Relaxed structures from a DFT study of the bcc Mo(110) / Y-terminated CrB-type YSi(010) junction

They can include metastable forms and reference structures, such as a clean host or a free molecule. Learned potentials proposed many of the starting structures, and made any amorphous part.

The stack (Mo70Si36Y36), relaxed in r2SCAN under constraints:
142
Lattice="8.8537 0 0 -2.3805 11.1271 0 0 0 39" pbc="T T F"
Mo 2.213 0 6.5
Mo 6.64 0 6.5
Mo -0.024 1.59 6.5
Mo 4.403 1.59 6.5
Mo 2.166 3.179 6.5
Mo 6.593 3.179 6.5
Mo -0.072 4.769 6.5
Mo 4.355 4.769 6.5
Mo 2.118 6.358 6.5
Mo 6.545 6.358 6.5
Mo -0.119 7.948 6.5
Mo 4.308 7.948 6.5
Mo 2.07 9.537 6.5
Mo 6.497 9.537 6.5
Mo 0 0 8.728
Mo 4.427 0 8.728
Mo 2.19 1.59 8.728
Mo 6.616 1.59 8.728
Mo -0.048 3.179 8.728
Mo 4.379 3.179 8.728
Mo 2.142 4.769 8.728
Mo 6.569 4.769 8.728
Mo -0.095 6.358 8.728
Mo 4.331 6.358 8.728
Mo 2.094 7.948 8.728
Mo 6.521 7.948 8.728
Mo -0.143 9.537 8.728
Mo 4.284 9.537 8.728
Mo 2.214 0 10.96
Mo 6.64 0 10.954
Mo -0.024 1.588 10.961
Mo 4.405 1.595 10.954
Mo 2.169 3.182 10.96
Mo 6.59 3.179 10.966
Mo -0.073 4.772 10.96
Mo 4.358 4.764 10.961
Mo 2.118 6.355 10.96
Mo 6.543 6.363 10.961
Mo -0.122 7.945 10.961
Mo 4.31 7.948 10.965
Mo 2.07 9.539 10.96
Mo 6.496 9.531 10.954
Mo 4.448 0.004 13.18
Mo 2.232 1.603 13.189
Mo 6.585 1.576 13.188
Mo -0.033 3.18 13.179
Mo 4.357 3.161 13.22
Mo 2.143 4.754 13.181
Mo 6.565 4.771 13.179
Mo -0.1 6.373 13.186
Mo 4.335 6.358 13.174
Mo 2.08 7.947 13.179
Mo 6.544 7.965 13.222
Mo -0.185 9.523 13.19
Mo 4.315 9.553 13.187
Mo 6.452 11.122 13.179
Mo 2.214 -0.001 15.192
Mo -0.003 1.543 15.233
Mo 2.051 9.587 15.237
Mo 6.536 3.173 15.34
Mo -0.034 4.679 15.335
Mo 4.302 4.786 15.344
Mo 2.087 6.45 15.332
Mo 4.367 7.956 15.333
Mo 6.641 0.002 15.399
Mo 6.586 6.329 15.359
Mo 4.445 1.543 15.612
Mo 2.163 3.117 15.59
Mo -0.113 8.007 15.584
Mo 6.46 9.586 15.611
Si 7.147 4.684 17.287
Si 3.8 6.441 17.269
Y 7.784 1.915 17.922
Y 3.155 9.21 17.923
Y -0.149 11.125 17.933
Y 4.48 3.702 18.045
Y 1.047 5.563 17.967
Y 6.463 7.432 18.048
Si 5.012 0.935 18.534
Si 5.923 10.193 18.538
Si 1.733 2.81 18.618
Si 0.353 8.317 18.621
Si 6.658 0.001 20.15
Si 3.367 1.848 20.199
Si 0.047 3.704 20.174
Si 2.037 7.424 20.177
Si -1.284 9.281 20.201
Si 5.469 5.565 20.367
Y 0.57 0.942 20.853
Y 6.117 2.802 20.879
Y 2.744 4.659 20.906
Y -0.659 6.468 20.906
Y 4.819 8.327 20.881
Y 1.514 10.187 20.854
Y 6.657 0 23.159
Y 3.324 1.849 23.191
Y -0.019 3.699 23.187
Y 5.467 5.563 23.226
Y 2.1 7.425 23.188
Y -1.243 9.276 23.192
Si 0.559 0.925 23.887
Si 6.068 2.77 23.895
Si 2.71 4.631 23.901
Si -0.629 6.494 23.9
Si 4.867 8.356 23.895
Si 1.522 10.2 23.886
Si 2.231 -0.001 25.482
Si 7.737 1.854 25.482
Si 4.389 3.708 25.482
Si 1.041 5.563 25.482
Si 6.547 7.417 25.482
Si 3.199 9.272 25.482
Y 4.984 0.926 26.168
Y 1.636 2.781 26.168
Y 7.142 4.636 26.168
Y 3.794 6.49 26.168
Y 0.446 8.345 26.168
Y 5.951 10.199 26.168
Y 2.231 -0.001 28.482
Y 7.737 1.854 28.482
Y 4.389 3.708 28.482
Y 1.041 5.563 28.482
Y 6.547 7.417 28.482
Y 3.199 9.272 28.482
Si 4.984 0.926 29.168
Si 1.636 2.781 29.168
Si 7.142 4.636 29.168
Si 3.794 6.49 29.168
Si 0.446 8.345 29.168
Si 5.951 10.199 29.168
Si 6.658 -0.001 30.764
Si 3.31 1.854 30.764
Si -0.038 3.708 30.764
Si 5.468 5.563 30.764
Si 2.12 7.417 30.764
Si -1.228 9.272 30.764
Y 0.557 0.926 31.451
Y 6.063 2.781 31.451
Y 2.715 4.636 31.451
Y -0.633 6.49 31.451
Y 4.873 8.345 31.451
Y 1.525 10.199 31.451

The stack (Mo70Si36Y36), relaxed in r2SCAN under constraints:
142
Lattice="8.8537 0 0 -2.3805 11.1271 0 0 0 39" pbc="T T F"
Mo 2.213 0 6.5
Mo 6.64 0 6.5
Mo -0.024 1.59 6.5
Mo 4.403 1.59 6.5
Mo 2.166 3.179 6.5
Mo 6.593 3.179 6.5
Mo -0.072 4.769 6.5
Mo 4.355 4.769 6.5
Mo 2.118 6.358 6.5
Mo 6.545 6.358 6.5
Mo -0.119 7.948 6.5
Mo 4.308 7.948 6.5
Mo 2.07 9.537 6.5
Mo 6.497 9.537 6.5
Mo 0 0 8.728
Mo 4.427 0 8.728
Mo 2.19 1.59 8.728
Mo 6.616 1.59 8.728
Mo -0.048 3.179 8.728
Mo 4.379 3.179 8.728
Mo 2.142 4.769 8.728
Mo 6.569 4.769 8.728
Mo -0.095 6.358 8.728
Mo 4.331 6.358 8.728
Mo 2.094 7.948 8.728
Mo 6.521 7.948 8.728
Mo -0.143 9.537 8.728
Mo 4.284 9.537 8.728
Mo 2.205 0.009 10.95
Mo 2.073 9.54 10.946
Mo -0.03 1.597 10.962
Mo 4.399 1.587 10.961
Mo 2.158 3.183 10.966
Mo 6.599 3.184 10.966
Mo -0.066 4.765 10.971
Mo 4.361 4.771 10.97
Mo 2.122 6.357 10.967
Mo 6.553 6.352 10.961
Mo -0.111 7.944 10.957
Mo 4.308 7.942 10.951
Mo 6.49 9.537 10.951
Mo 4.257 11.125 10.954
Mo -0.126 9.551 13.145
Mo 0.005 0.017 13.173
Mo 2.155 1.581 13.204
Mo 6.607 1.596 13.188
Mo -0.041 3.183 13.229
Mo 4.372 3.18 13.158
Mo 2.136 4.757 13.22
Mo 6.615 4.769 13.237
Mo -0.101 6.334 13.216
Mo 4.363 6.366 13.196
Mo 2.124 7.938 13.191
Mo 6.508 7.934 13.157
Mo 4.26 9.554 13.179
Mo 2.014 11.123 13.163
Mo -0.146 7.962 15.193
Mo 6.517 9.516 15.207
Mo 4.322 1.544 15.302
Mo 6.57 3.074 15.32
Mo 4.435 4.747 15.312
Mo 4.244 11.089 15.349
Mo -0.072 1.541 15.41
Mo 2.181 3.308 15.391
Mo 2.131 6.484 15.404
Mo 4.373 7.89 15.397
Mo 2.042 9.573 15.385
Mo -0.215 11.084 15.548
Mo -0.002 4.824 15.596
Mo 6.571 6.374 15.633
Si 4.22 3.078 17.235
Si 2.876 8.373 17.413
Y 0.125 7.677 17.929
Y 5.715 9.467 17.924
Y 4.731 0.204 17.971
Y 1.426 2.131 17.987
Y 6.926 3.981 17.995
Y 3.573 5.732 17.999
Si 7.516 1.126 18.6
Si 0.757 4.913 18.597
Si 6.286 6.696 18.624
Si -0.38 10.494 18.619
Si 0.324 0.256 20.156
Si 5.869 2.074 20.19
Si 2.401 3.98 20.218
Si -0.888 5.813 20.188
Si 4.668 7.657 20.209
Si 1.242 9.565 20.219
Y 1.886 6.789 20.814
Y 3.083 1.21 20.889
Y -0.291 3.031 20.908
Y 5.197 4.856 20.875
Y -1.471 8.598 20.875
Y 4.03 10.432 20.878
Y 0.306 0.248 23.192
Y 5.814 2.1 23.18
Y 2.46 3.97 23.181
Y -0.883 5.817 23.19
Y 4.624 7.662 23.176
Y 1.267 9.527 23.181
Si 3.057 1.181 23.887
Si -0.29 3.032 23.891
Si 5.218 4.886 23.884
Si 1.868 6.745 23.873
Si -1.48 8.596 23.889
Si 4.027 10.446 23.883
Si 4.733 0.251 25.474
Si 1.385 2.105 25.474
Si 6.89 3.96 25.474
Si 3.542 5.814 25.474
Si 0.194 7.669 25.474
Si 5.7 9.523 25.474
Y 7.485 1.178 26.161
Y 4.137 3.033 26.161
Y 0.789 4.887 26.161
Y 6.295 6.742 26.161
Y 2.947 8.596 26.161
Y -0.401 10.451 26.161
Y 4.733 0.251 28.474
Y 1.385 2.105 28.474
Y 6.89 3.96 28.474
Y 3.542 5.814 28.474
Y 0.194 7.669 28.474
Y 5.7 9.523 28.474
Si 7.485 1.178 29.161
Si 4.137 3.033 29.161
Si 0.789 4.887 29.161
Si 6.295 6.742 29.161
Si 2.947 8.596 29.161
Si -0.401 10.451 29.161
Si 0.306 0.251 30.757
Si 5.811 2.105 30.757
Si 2.463 3.96 30.757
Si -0.885 5.814 30.757
Si 4.621 7.669 30.757
Si 1.273 9.523 30.757
Y 3.059 1.178 31.444
Y -0.289 3.033 31.444
Y 5.216 4.887 31.444
Y 1.868 6.742 31.444
Y -1.48 8.596 31.444
Y 4.026 10.451 31.444

The stack (Mo70Si36Y36), relaxed in r2SCAN under constraints:
142
Lattice="8.8537 0 0 -2.3805 11.1271 0 0 0 39" pbc="T T F"
Mo 2.213 0 6.5
Mo 6.64 0 6.5
Mo -0.024 1.59 6.5
Mo 4.403 1.59 6.5
Mo 2.166 3.179 6.5
Mo 6.593 3.179 6.5
Mo -0.072 4.769 6.5
Mo 4.355 4.769 6.5
Mo 2.118 6.358 6.5
Mo 6.545 6.358 6.5
Mo -0.119 7.948 6.5
Mo 4.308 7.948 6.5
Mo 2.07 9.537 6.5
Mo 6.497 9.537 6.5
Mo 0 0 8.728
Mo 4.427 0 8.728
Mo 2.19 1.59 8.728
Mo 6.616 1.59 8.728
Mo -0.048 3.179 8.728
Mo 4.379 3.179 8.728
Mo 2.142 4.769 8.728
Mo 6.569 4.769 8.728
Mo -0.095 6.358 8.728
Mo 4.331 6.358 8.728
Mo 2.094 7.948 8.728
Mo 6.521 7.948 8.728
Mo -0.143 9.537 8.728
Mo 4.284 9.537 8.728
Mo 6.638 0.003 10.943
Mo 4.398 1.597 10.947
Mo -0.172 11.125 10.946
Mo -0.025 1.591 10.955
Mo 2.161 3.187 10.962
Mo 6.595 3.179 10.96
Mo -0.069 4.774 10.967
Mo 4.353 4.773 10.968
Mo 2.121 6.354 10.971
Mo 6.55 6.361 10.974
Mo -0.114 7.938 10.964
Mo 4.31 7.945 10.967
Mo 2.075 9.531 10.957
Mo 6.496 9.533 10.954
Mo 4.441 0.012 13.141
Mo 2.194 1.599 13.166
Mo 6.592 1.584 13.162
Mo -0.053 3.191 13.196
Mo 4.37 3.17 13.182
Mo 2.14 4.79 13.218
Mo 6.58 4.774 13.178
Mo -0.062 6.37 13.246
Mo 4.325 6.355 13.215
Mo 2.084 7.926 13.218
Mo 6.544 7.954 13.204
Mo -0.161 9.528 13.169
Mo 4.308 9.525 13.189
Mo 6.445 11.125 13.16
Mo 2.043 9.554 15.199
Mo -0.151 11.086 15.217
Mo -0.051 1.537 15.349
Mo 6.518 3.136 15.306
Mo 6.624 6.337 15.337
Mo 6.601 0.053 15.378
Mo 2.198 3.104 15.36
Mo -0.061 4.653 15.42
Mo 4.355 4.884 15.373
Mo 4.3 8.083 15.399
Mo 6.546 9.495 15.407
Mo 4.376 1.555 15.531
Mo 2.17 6.419 15.585
Mo -0.107 7.965 15.598
Si 6.257 4.691 17.232
Si 0.626 2.971 17.385
Si 4.99 9.973 17.401
Y 1.338 0.163 17.942
Y 6.796 1.85 18.013
Y 3.437 3.87 18.012
Y 5.618 7.344 18.042
Y 2.189 9.435 17.975
Y 0.048 5.783 18.094
Si 2.758 6.638 18.724
Si -0.546 8.488 18.719
Si 4.065 1.125 18.763
Si 2.359 2.052 20.222
Si 6.677 9.48 20.24
Si 5.705 0.191 20.31
Si 4.414 5.741 20.302
Si 1.133 7.609 20.281
Si 7.83 3.895 20.371
Y 3.927 8.551 20.882
Y 0.56 10.409 20.945
Y 8.466 1.141 20.955
Y 5.101 2.975 20.964
Y 1.709 4.798 20.98
Y 7.215 6.674 20.984
Y 6.645 9.465 23.246
Y 5.686 0.185 23.273
Y 2.328 2.039 23.265
Y 7.83 3.893 23.279
Y 4.464 5.762 23.273
Y 1.141 7.608 23.279
Si 8.431 1.107 23.973
Si 5.074 2.966 23.978
Si 1.734 4.826 23.979
Si 7.238 6.686 23.98
Si 3.893 8.535 23.955
Si 0.545 10.388 23.972
Si 1.249 0.188 25.561
Si 6.755 2.043 25.561
Si 3.407 3.897 25.561
Si 0.059 5.752 25.561
Si 5.564 7.606 25.561
Si 2.216 9.461 25.561
Y 4.002 1.116 26.247
Y 0.654 2.97 26.247
Y 6.16 4.825 26.247
Y 2.812 6.679 26.247
Y -0.536 8.534 26.247
Y 4.969 10.388 26.247
Y 1.249 0.188 28.561
Y 6.755 2.043 28.561
Y 3.407 3.897 28.561
Y 0.059 5.752 28.561
Y 5.564 7.606 28.561
Y 2.216 9.461 28.561
Si 4.002 1.116 29.247
Si 0.654 2.97 29.247
Si 6.16 4.825 29.247
Si 2.812 6.679 29.247
Si -0.536 8.534 29.247
Si 4.969 10.388 29.247
Si 5.676 0.188 30.843
Si 2.328 2.043 30.843
Si 7.834 3.897 30.843
Si 4.486 5.752 30.843
Si 1.138 7.606 30.843
Si 6.643 9.461 30.843
Y 8.429 1.116 31.53
Y 5.081 2.97 31.53
Y 1.733 4.825 31.53
Y 7.238 6.679 31.53
Y 3.89 8.534 31.53
Y 0.542 10.388 31.53

The stack (Mo70Si36Y36), relaxed in r2SCAN under constraints:
142
Lattice="8.8537 0 0 -2.3805 11.1271 0 0 0 39" pbc="T T F"
Mo 2.213 0 6.5
Mo 6.64 0 6.5
Mo -0.024 1.59 6.5
Mo 4.403 1.59 6.5
Mo 2.166 3.179 6.5
Mo 6.593 3.179 6.5
Mo -0.072 4.769 6.5
Mo 4.355 4.769 6.5
Mo 2.118 6.358 6.5
Mo 6.545 6.358 6.5
Mo -0.119 7.948 6.5
Mo 4.308 7.948 6.5
Mo 2.07 9.537 6.5
Mo 6.497 9.537 6.5
Mo 0 0 8.728
Mo 4.427 0 8.728
Mo 2.19 1.59 8.728
Mo 6.616 1.59 8.728
Mo -0.048 3.179 8.728
Mo 4.379 3.179 8.728
Mo 2.142 4.769 8.728
Mo 6.569 4.769 8.728
Mo -0.095 6.358 8.728
Mo 4.331 6.358 8.728
Mo 2.094 7.948 8.728
Mo 6.521 7.948 8.728
Mo -0.143 9.537 8.728
Mo 4.284 9.537 8.728
Mo 2.173 3.185 10.946
Mo 6.586 3.174 10.946
Mo -0.028 1.584 10.956
Mo 4.397 1.587 10.952
Mo -0.067 4.775 10.956
Mo 4.361 4.771 10.952
Mo 2.123 6.361 10.959
Mo 6.549 6.365 10.966
Mo 4.307 7.947 10.973
Mo -0.113 7.951 10.967
Mo 2.071 9.538 10.973
Mo 6.491 9.535 10.967
Mo -0.172 11.12 10.966
Mo 4.255 11.125 10.959
Mo -0.047 3.179 13.135
Mo 4.417 0.006 13.197
Mo 6.586 1.549 13.167
Mo 2.199 1.601 13.153
Mo 4.379 3.179 13.19
Mo 2.173 4.81 13.167
Mo 6.56 4.757 13.151
Mo -0.067 6.371 13.204
Mo 4.342 6.352 13.197
Mo 2.072 7.949 13.224
Mo 6.565 7.967 13.213
Mo -0.187 9.519 13.213
Mo 4.305 9.537 13.224
Mo 6.445 11.115 13.204
Mo 2.16 0.07 15.277
Mo -0.04 1.597 15.284
Mo 6.543 3.069 15.289
Mo 2.216 3.291 15.29
Mo -0.057 4.76 15.282
Mo 6.599 6.291 15.277
Mo 4.363 7.931 15.304
Mo 2.013 9.556 15.304
Mo 2.138 6.418 15.418
Mo 4.239 11.068 15.416
Mo 4.373 1.495 15.475
Mo 4.387 4.864 15.471
Mo -0.071 7.968 15.67
Mo 6.447 9.517 15.666
Si 1.795 1.875 17.208
Si 6.947 4.492 17.204
Y 7.699 1.538 18.014
Y 4.37 3.185 18.015
Y 1.037 4.83 18.015
Y 6.407 7.082 18.042
Y 3.177 8.746 17.964
Y -0.054 10.409 18.043
Si 0.384 7.679 18.612
Si 5.969 9.814 18.611
Si 5.039 0.435 18.732
Si 3.694 5.934 18.736
Si 2.028 6.869 20.248
Si 4.324 10.627 20.246
Si 3.369 1.316 20.294
Si 5.365 5.053 20.297
Si -1.25 8.747 20.267
Si -0.06 3.183 20.389
Y 0.601 0.451 20.907
Y -0.722 5.915 20.907
Y 4.814 7.829 20.933
Y 1.538 9.668 20.932
Y 6.053 2.292 20.989
Y 2.679 4.076 20.989
Y 3.306 1.32 23.274
Y -0.061 3.183 23.281
Y 5.425 5.046 23.275
Y 2.072 6.893 23.26
Y -1.251 8.746 23.252
Y 4.28 10.6 23.259
Si 0.541 0.394 23.959
Si 6.041 2.251 23.978
Si 2.691 4.115 23.978
Si -0.663 5.971 23.959
Si 4.845 7.822 23.959
Si 1.506 9.671 23.959
Si 7.714 1.329 25.554
Si 4.366 3.183 25.554
Si 1.018 5.038 25.554
Si 6.524 6.892 25.554
Si 3.176 8.747 25.554
Si -0.172 10.601 25.554
Y 4.961 0.401 26.241
Y 1.613 2.256 26.241
Y 7.119 4.11 26.241
Y 3.771 5.965 26.241
Y 0.423 7.819 26.241
Y 5.928 9.674 26.241
Y 7.714 1.329 28.555
Y 4.366 3.183 28.555
Y 1.018 5.038 28.555
Y 6.524 6.892 28.555
Y 3.176 8.747 28.555
Y -0.172 10.601 28.555
Si 4.961 0.401 29.241
Si 1.613 2.256 29.241
Si 7.119 4.11 29.241
Si 3.771 5.965 29.241
Si 0.423 7.819 29.241
Si 5.928 9.674 29.241
Si 3.287 1.329 30.837
Si -0.061 3.183 30.837
Si 5.445 5.038 30.837
Si 2.097 6.892 30.837
Si -1.251 8.747 30.837
Si 4.254 10.601 30.837
Y 0.534 0.401 31.524
Y 6.04 2.256 31.524
Y 2.692 4.11 31.524
Y -0.656 5.965 31.524
Y 4.85 7.819 31.524
Y 1.502 9.674 31.524

The stack (Mo70Si36Y36), relaxed in r2SCAN under constraints:
142
Lattice="8.8537 0 0 -2.3805 11.1271 0 0 0 39" pbc="T T F"
Mo 2.213 0 6.5
Mo 6.64 0 6.5
Mo -0.024 1.59 6.5
Mo 4.403 1.59 6.5
Mo 2.166 3.179 6.5
Mo 6.593 3.179 6.5
Mo -0.072 4.769 6.5
Mo 4.355 4.769 6.5
Mo 2.118 6.358 6.5
Mo 6.545 6.358 6.5
Mo -0.119 7.948 6.5
Mo 4.308 7.948 6.5
Mo 2.07 9.537 6.5
Mo 6.497 9.537 6.5
Mo 0 0 8.728
Mo 4.427 0 8.728
Mo 2.19 1.59 8.728
Mo 6.616 1.59 8.728
Mo -0.048 3.179 8.728
Mo 4.379 3.179 8.728
Mo 2.142 4.769 8.728
Mo 6.569 4.769 8.728
Mo -0.095 6.358 8.728
Mo 4.331 6.358 8.728
Mo 2.094 7.948 8.728
Mo 6.521 7.948 8.728
Mo -0.143 9.537 8.728
Mo 4.284 9.537 8.728
Mo -0.026 1.587 10.948
Mo 6.597 3.182 10.949
Mo 6.644 0.003 10.96
Mo 4.408 1.589 10.959
Mo 2.162 3.18 10.96
Mo -0.075 4.767 10.962
Mo 4.352 4.773 10.958
Mo 2.111 6.363 10.963
Mo 6.541 6.353 10.962
Mo 4.3 7.945 10.963
Mo -0.113 7.951 10.964
Mo 2.075 9.532 10.963
Mo 6.502 9.542 10.961
Mo -0.164 11.123 10.956
Mo 6.52 7.948 13.142
Mo 0.033 0.022 13.187
Mo 2.162 1.577 13.164
Mo 6.645 1.591 13.188
Mo -0.074 3.181 13.191
Mo 4.415 3.193 13.169
Mo 6.536 4.748 13.192
Mo 2.159 4.787 13.187
Mo 4.288 6.349 13.211
Mo -0.094 6.369 13.196
Mo 2.093 7.949 13.226
Mo -0.099 9.545 13.216
Mo 4.28 9.529 13.192
Mo 2.027 11.107 13.184
Mo 4.402 1.599 15.175
Mo 2.181 3.161 15.184
Mo 6.651 0.037 15.293
Mo -0.091 4.744 15.31
Mo 6.456 6.346 15.286
Mo -0.151 7.845 15.343
Mo 4.335 8.056 15.338
Mo 6.584 9.55 15.287
Mo -0.036 1.593 15.454
Mo 6.63 3.165 15.505
Mo 2.052 6.295 15.504
Mo 2.133 9.594 15.533
Mo 2.222 0.068 15.614
Mo 4.336 4.7 15.62
Si 6.465 7.957 17.221
Y 4.844 1.469 17.872
Y 1.562 3.348 17.871
Y 7.091 5.208 17.929
Y 3.73 7.042 17.947
Y 0.321 8.911 17.95
Y 5.81 10.712 17.91
Si 7.628 2.402 18.367
Si 2.08 0.53 18.475
Si 4.341 4.285 18.482
Si 1.021 6.11 18.494
Si 3.024 9.832 18.499
Si 0.436 1.473 20.082
Si 5.978 3.339 20.092
Si 2.672 5.192 20.094
Si -0.65 7.022 20.129
Si 4.692 8.919 20.125
Si 1.369 10.751 20.102
Y 6.53 0.559 20.771
Y 3.206 2.407 20.767
Y -0.109 4.253 20.774
Y 5.42 6.148 20.788
Y 2.02 7.973 20.84
Y -1.38 9.793 20.783
Y 0.457 1.475 23.073
Y 5.96 3.34 23.078
Y 2.632 5.182 23.094
Y -0.73 7.041 23.092
Y 4.769 8.903 23.091
Y 1.405 10.761 23.095
Si 6.553 0.558 23.788
Si 3.209 2.408 23.788
Si -0.134 4.257 23.788
Si 5.369 6.116 23.788
Si 2.02 7.972 23.803
Si -1.331 9.828 23.787
Si 4.884 1.482 25.378
Si 1.536 3.336 25.378
Si 7.041 5.191 25.378
Si 3.693 7.045 25.378
Si 0.345 8.9 25.378
Si 5.851 10.754 25.378
Y 2.131 0.554 26.065
Y 7.636 2.409 26.065
Y 4.288 4.263 26.065
Y 0.94 6.118 26.065
Y 6.446 7.972 26.065
Y 3.098 9.827 26.065
Y 4.884 1.482 28.379
Y 1.536 3.336 28.379
Y 7.041 5.191 28.379
Y 3.693 7.045 28.379
Y 0.345 8.9 28.379
Y 5.851 10.754 28.379
Si 2.131 0.554 29.065
Si 7.636 2.409 29.065
Si 4.288 4.263 29.065
Si 0.94 6.118 29.065
Si 6.446 7.972 29.065
Si 3.098 9.827 29.065
Si 0.457 1.482 30.661
Si 5.962 3.336 30.661
Si 2.614 5.191 30.661
Si -0.734 7.045 30.661
Si 4.772 8.9 30.661
Si 1.424 10.754 30.661
Y 6.558 0.554 31.348
Y 3.21 2.409 31.348
Y -0.138 4.263 31.348
Y 5.367 6.118 31.348
Y 2.019 7.972 31.348
Y -1.329 9.827 31.348

The stack (Mo69Si36Y36), relaxed in r2SCAN under constraints:
141
Lattice="8.8537 0 0 -2.3805 11.1271 0 0 0 39" pbc="T T F"
Mo 2.213 0 6.5
Mo 6.64 0 6.5
Mo -0.024 1.59 6.5
Mo 4.403 1.59 6.5
Mo 2.166 3.179 6.5
Mo 6.593 3.179 6.5
Mo -0.072 4.769 6.5
Mo 4.355 4.769 6.5
Mo 2.118 6.358 6.5
Mo 6.545 6.358 6.5
Mo -0.119 7.948 6.5
Mo 4.308 7.948 6.5
Mo 2.07 9.537 6.5
Mo 6.497 9.537 6.5
Mo 0 0 8.728
Mo 4.427 0 8.728
Mo 2.19 1.59 8.728
Mo 6.616 1.59 8.728
Mo -0.048 3.179 8.728
Mo 4.379 3.179 8.728
Mo 2.142 4.769 8.728
Mo 6.569 4.769 8.728
Mo -0.095 6.358 8.728
Mo 4.331 6.358 8.728
Mo 2.094 7.948 8.728
Mo 6.521 7.948 8.728
Mo -0.143 9.537 8.728
Mo 4.284 9.537 8.728
Mo 2.163 3.185 10.946
Mo 4.356 4.763 10.946
Mo 6.637 0.001 10.961
Mo -0.028 1.586 10.951
Mo 4.403 1.577 10.964
Mo 6.594 3.171 10.952
Mo -0.072 4.777 10.952
Mo 2.119 6.371 10.965
Mo 6.549 6.363 10.95
Mo -0.115 7.946 10.961
Mo 4.3 7.955 10.961
Mo 2.071 9.537 10.978
Mo 6.497 9.537 10.97
Mo -0.16 11.12 10.961
Mo 6.574 4.772 13.147
Mo 2.196 1.588 13.161
Mo 6.582 1.572 13.196
Mo -0.053 3.179 13.152
Mo 4.375 3.169 13.153
Mo 2.143 4.78 13.158
Mo -0.06 6.376 13.197
Mo 4.326 6.361 13.162
Mo 6.546 7.969 13.167
Mo -0.11 9.52 13.216
Mo 4.252 9.555 13.219
Mo 6.448 11.108 13.169
Mo 2.05 7.95 13.257
Mo 2.092 11.125 13.255
Mo 2.258 0.001 15.183
Mo 4.268 7.942 15.189
Mo -0.102 1.576 15.303
Mo 2.196 3.098 15.295
Mo 6.535 3.254 15.3
Mo -0.026 4.683 15.313
Mo 4.333 4.849 15.291
Mo 6.628 6.375 15.298
Mo 6.499 9.539 15.377
Mo 4.403 1.507 15.546
Mo 2.124 6.437 15.541
Mo -0.252 7.991 15.62
Mo 4.399 11.09 15.622
Si 0.547 3.076 17.3
Si 6.021 4.873 17.283
Y 2.085 9.539 17.263
Y 1.147 0.303 17.797
Y 5.421 7.652 17.8
Y 6.719 2.113 17.922
Y 3.285 3.973 17.863
Y -0.151 5.847 17.924
Si -0.645 8.623 18.323
Si 4.824 10.459 18.319
Si 3.965 1.173 18.38
Si 2.603 6.779 18.374
Si 5.585 0.249 19.984
Si 2.295 2.1 19.984
Si 4.271 5.856 19.982
Si 0.982 7.708 19.981
Si 6.518 9.543 19.957
Si 7.71 3.981 20.179
Y 3.738 8.618 20.628
Y 0.448 10.465 20.629
Y 8.346 1.213 20.692
Y 4.986 3.065 20.712
Y 1.582 4.891 20.712
Y 7.074 6.746 20.694
Y 5.559 0.259 22.983
Y 2.219 2.11 22.981
Y 7.709 3.976 23.028
Y 4.345 5.84 22.981
Y 1.005 7.692 22.982
Y 6.517 9.54 22.953
Si 8.309 1.182 23.693
Si 4.95 3.044 23.697
Si 1.615 4.907 23.696
Si 7.11 6.77 23.694
Si 3.765 8.613 23.679
Si 0.419 10.464 23.68
Si 1.125 0.267 25.277
Si 6.631 2.121 25.277
Si 3.283 3.976 25.277
Si -0.065 5.83 25.277
Si 5.44 7.685 25.277
Si 2.092 9.539 25.277
Y 3.878 1.194 25.964
Y 0.53 3.049 25.964
Y 6.035 4.903 25.964
Y 2.687 6.758 25.964
Y -0.661 8.612 25.964
Y 4.845 10.467 25.964
Y 1.125 0.267 28.277
Y 6.631 2.121 28.277
Y 3.283 3.976 28.277
Y -0.065 5.83 28.277
Y 5.44 7.685 28.277
Y 2.092 9.539 28.277
Si 3.878 1.194 28.964
Si 0.53 3.049 28.964
Si 6.035 4.903 28.964
Si 2.687 6.758 28.964
Si -0.661 8.612 28.964
Si 4.845 10.467 28.964
Si 5.552 0.267 30.56
Si 2.204 2.121 30.56
Si 7.709 3.976 30.56
Si 4.361 5.83 30.56
Si 1.013 7.685 30.56
Si 6.519 9.539 30.56
Y 8.305 1.194 31.247
Y 4.957 3.049 31.247
Y 1.609 4.903 31.247
Y 7.114 6.758 31.247
Y 3.766 8.612 31.247
Y 0.418 10.467 31.247
